Relaxed structures: Zn0.8125Mg0.1875Se/Zn0.25Mg0.75S on GaAs(001)

Each layer is strained to the substrate's lattice, and an alloy is one quasirandom cell.

A superlattice of the two layers (Mg22S24Se24Zn26), relaxed in r2SCAN:
96
Lattice="7.9917 0 0 0 7.9917 0 0 0 33.7256" pbc="T T T"
Mg 3.942 3.992 0.641
Zn 0.044 0.014 0.673
Zn 3.955 0.018 0.672
Zn 0.045 3.984 0.701
Se 6.001 0.047 2.034
Se 6.028 3.943 2.09
Se 1.992 7.99 2.149
Se 1.955 3.998 2.217
Zn 6.018 1.974 3.545
Zn 1.975 1.974 3.597
Zn 1.972 6.017 3.604
Mg 6.015 6.009 3.557
Se 4.011 1.948 4.966
Se 7.98 1.992 5.037
Se 3.956 6.046 5.024
Se 0.039 5.992 5.095
Zn 0.007 0.011 6.483
Zn 3.988 0.018 6.473
Zn 0.017 3.979 6.502
Mg 3.997 3.985 6.487
Se 1.993 0.008 7.907
Se 6 0.001 7.899
Se 1.954 3.991 7.981
Se 6.053 3.996 7.972
Zn 1.975 1.974 9.356
Zn 6.021 1.973 9.355
Zn 1.974 6.02 9.36
Zn 6.021 6.019 9.361
Se 3.993 1.957 10.729
Se 3.997 6.045 10.745
Se 0.009 1.988 10.802
Se 0.003 6.001 10.819
Zn 0.011 0.011 12.237
Zn 3.985 0.018 12.203
Zn 0.017 3.982 12.234
Mg 3.992 3.99 12.237
Se 5.987 0.046 13.62
Se 2.003 0 13.662
Se 6.059 3.946 13.696
Se 1.941 3.998 13.738
Zn 1.975 1.972 15.122
Zn 6.018 1.969 15.129
Zn 1.972 6.021 15.127
Mg 6.017 6.017 15.149
Se 3.989 1.997 16.517
Se 0.01 1.939 16.589
Se 3.932 5.991 16.576
Se 0.064 6.058 16.651
Zn 0.029 0.02 18.116
Mg 3.962 0.011 18.097
Mg 0.033 3.986 18.114
Mg 3.961 3.982 18.102
S 5.989 3.998 19.443
S 6.041 7.989 19.399
S 1.941 0.011 19.51
S 1.998 3.987 19.558
Zn 1.978 1.984 20.829
Mg 6.002 1.988 20.8
Zn 1.978 6.009 20.816
Mg 6.003 6.003 20.817
S 3.943 1.989 22.13
S 3.93 5.999 22.149
S 0.044 1.996 22.153
S 0.057 5.993 22.172
Mg 3.958 0.011 23.549
Mg 0.035 0.011 23.558
Mg 0.033 3.982 23.561
Mg 3.953 3.981 23.551
S 5.992 3.995 24.918
S 5.99 7.988 24.903
S 1.998 0.05 24.995
S 1.989 3.939 25.012
Zn 1.984 1.981 26.341
Mg 5.995 1.985 26.316
Mg 1.991 6.002 26.342
Mg 6.001 6.002 26.323
S 0.053 1.952 27.692
S 3.937 1.999 27.657
S 0.002 6.042 27.74
S 3.995 5.988 27.705
Zn 0.026 0.015 29.048
Mg 3.964 0.009 29.067
Mg 0.03 3.988 29.079
Mg 3.967 3.983 29.082
S 6.057 0.014 30.343
S 5.997 3.987 30.423
S 1.924 7.99 30.443
S 1.995 3.999 30.521
Zn 1.97 1.971 31.758
Mg 6.025 1.973 31.776
Zn 1.969 6.022 31.772
Mg 6.025 6.023 31.759
S 3.928 1.93 33.047
S 0.075 2.003 33.129
S 0.062 5.992 33.144
S 3.941 6.072 33.061
